Relaxed surfaces of MoSi2 (Pnma)

Miller indices refer to the conventional cell with roughly a = 6.1 Å, b = 3.3 Å, c = 8.2 Å. A slab's termination, or an adsorbate's site, needn't be the most stable one. Unless it was free, the lattice is the bulk crystal's, which may come from another functional.

A (010) slab (12 Mo and 24 Si atoms), relaxed in r2SCAN:
36
Lattice="6.0504 0 0 0 8.3761 0 0 0 22.9123" pbc="T T F"
Si 0.821 0.369 7.264
Si 3.846 3.819 7.264
Mo 4.549 1.451 7.413
Mo 1.523 2.738 7.413
Si 0.361 4.997 7.427
Si 3.386 7.567 7.427
Si 2.587 1.034 8.946
Si 5.612 3.154 8.946
Si 2.25 4.513 8.94
Si 5.275 8.052 8.94
Mo 4.519 5.653 8.961
Mo 1.494 6.911 8.961
Si 0.822 0.308 10.631
Mo 4.555 1.471 10.634
Mo 1.529 2.717 10.634
Si 3.847 3.88 10.631
Si 0.417 5.183 10.604
Si 3.442 7.381 10.604
Si 2.609 0.995 12.309
Si 5.634 3.193 12.309
Si 2.203 4.496 12.282
Mo 4.521 5.659 12.279
Mo 1.496 6.905 12.279
Si 5.228 8.068 12.282
Si 0.775 0.324 13.972
Mo 4.557 1.465 13.951
Mo 1.532 2.723 13.951
Si 3.8 3.864 13.972
Si 0.438 5.222 13.966
Si 3.463 7.342 13.966
Si 2.664 0.809 15.485
Si 5.689 3.379 15.485
Mo 4.527 5.639 15.499
Mo 1.502 6.926 15.499
Si 2.204 4.557 15.649
Si 5.229 8.007 15.649

A (010) slab with H2O added as an adsorbate (2 H, 12 Mo, 1 O and 24 Si atoms), relaxed in r2SCAN with the first 18 atoms held:
39
Lattice="6.0504 0 0 0 8.3761 0 0 0 22.9123" pbc="T T F"
Si 0.821 0.369 6.014
Si 3.846 3.819 6.014
Mo 4.549 1.451 6.163
Mo 1.523 2.738 6.163
Si 0.361 4.997 6.177
Si 3.386 7.567 6.177
Si 2.587 1.034 7.696
Si 5.612 3.154 7.696
Si 2.25 4.513 7.69
Mo 4.519 5.653 7.711
Mo 1.494 6.911 7.711
Si 5.275 8.052 7.69
Si 0.822 0.308 9.381
Mo 4.555 1.471 9.384
Mo 1.529 2.717 9.384
Si 3.847 3.88 9.381
Si 0.417 5.183 9.354
Si 3.442 7.381 9.354
Si 2.205 4.5 11.033
Mo 4.524 5.657 11.021
Mo 1.497 6.906 11.032
Si 5.225 8.065 11.03
Si 2.611 0.997 11.054
Si 5.633 3.2 11.057
Si 0.785 0.328 12.705
Mo 4.561 1.468 12.702
Mo 1.531 2.727 12.695
Si 3.8 3.882 12.733
Si 0.417 5.237 12.722
Si 3.474 7.317 12.735
Si 2.666 0.805 14.231
Si 5.691 3.343 14.225
Mo 1.503 6.94 14.249
Mo 4.525 5.615 14.333
Si 2.171 4.56 14.396
Si 5.265 8.021 14.386
O 4.714 5.731 16.65
H 5.364 5.039 16.826
H 5.181 6.568 16.793

A (010) slab with NH3 added as an adsorbate (3 H, 12 Mo, 1 N and 24 Si atoms), relaxed in r2SCAN with the first 18 atoms held:
40
Lattice="6.0504 0 0 0 8.3761 0 0 0 22.9123" pbc="T T F"
Si 0.821 0.369 6.014
Si 3.846 3.819 6.014
Mo 4.549 1.451 6.163
Mo 1.523 2.738 6.163
Si 0.361 4.997 6.177
Si 3.386 7.567 6.177
Si 2.587 1.034 7.696
Si 5.612 3.154 7.696
Si 2.25 4.513 7.69
Mo 4.519 5.653 7.711
Mo 1.494 6.911 7.711
Si 5.275 8.052 7.69
Si 0.822 0.308 9.381
Mo 4.555 1.471 9.384
Mo 1.529 2.717 9.384
Si 3.847 3.88 9.381
Si 0.417 5.183 9.354
Si 3.442 7.381 9.354
Si 2.207 4.5 11.033
Mo 4.523 5.658 11.017
Mo 1.497 6.906 11.033
Si 5.223 8.066 11.032
Si 2.613 0.998 11.054
Si 5.632 3.2 11.058
Si 0.787 0.331 12.704
Mo 4.561 1.469 12.706
Mo 1.531 2.729 12.695
Si 3.802 3.885 12.738
Si 0.411 5.237 12.712
Si 3.474 7.315 12.739
Si 2.665 0.799 14.239
Si 5.696 3.354 14.232
Mo 1.496 6.938 14.245
Si 2.152 4.564 14.386
Mo 4.528 5.617 14.352
Si 5.272 8.018 14.384
N 4.53 5.751 16.643
H 5.481 5.87 16.971
H 3.981 6.544 16.952
H 4.147 4.909 17.054

A (010) slab with NH3 added as an adsorbate (3 H, 12 Mo, 1 N and 24 Si atoms), relaxed in r2SCAN with the first 18 atoms held:
40
Lattice="6.0504 0 0 0 8.3761 0 0 0 22.9123" pbc="T T F"
Si 0.821 0.369 6.014
Si 3.846 3.819 6.014
Mo 4.549 1.451 6.163
Mo 1.523 2.738 6.163
Si 0.361 4.997 6.177
Si 3.386 7.567 6.177
Si 2.587 1.034 7.696
Si 5.612 3.154 7.696
Si 2.25 4.513 7.69
Mo 4.519 5.653 7.711
Mo 1.494 6.911 7.711
Si 5.275 8.052 7.69
Si 0.822 0.308 9.381
Mo 4.555 1.471 9.384
Mo 1.529 2.717 9.384
Si 3.847 3.88 9.381
Si 0.417 5.183 9.354
Si 3.442 7.381 9.354
Si 2.208 4.499 11.03
Mo 4.52 5.658 11.029
Mo 1.496 6.908 11.029
Si 5.229 8.063 11.028
Si 2.603 0.995 11.056
Si 5.627 3.194 11.059
Si 0.768 0.329 12.724
Mo 4.554 1.464 12.688
Mo 1.531 2.726 12.69
Si 3.802 3.855 12.734
Si 0.457 5.214 12.715
Si 3.47 7.352 12.71
Si 2.642 0.837 14.215
Mo 4.528 5.653 14.22
Mo 1.509 6.928 14.244
Si 5.684 3.316 14.256
Si 2.217 4.559 14.402
Si 5.223 7.997 14.4
H 0.24 1.653 16.048
N 5.827 2.567 16.089
H 4.9 2.446 16.489
H 0.316 3.202 16.672
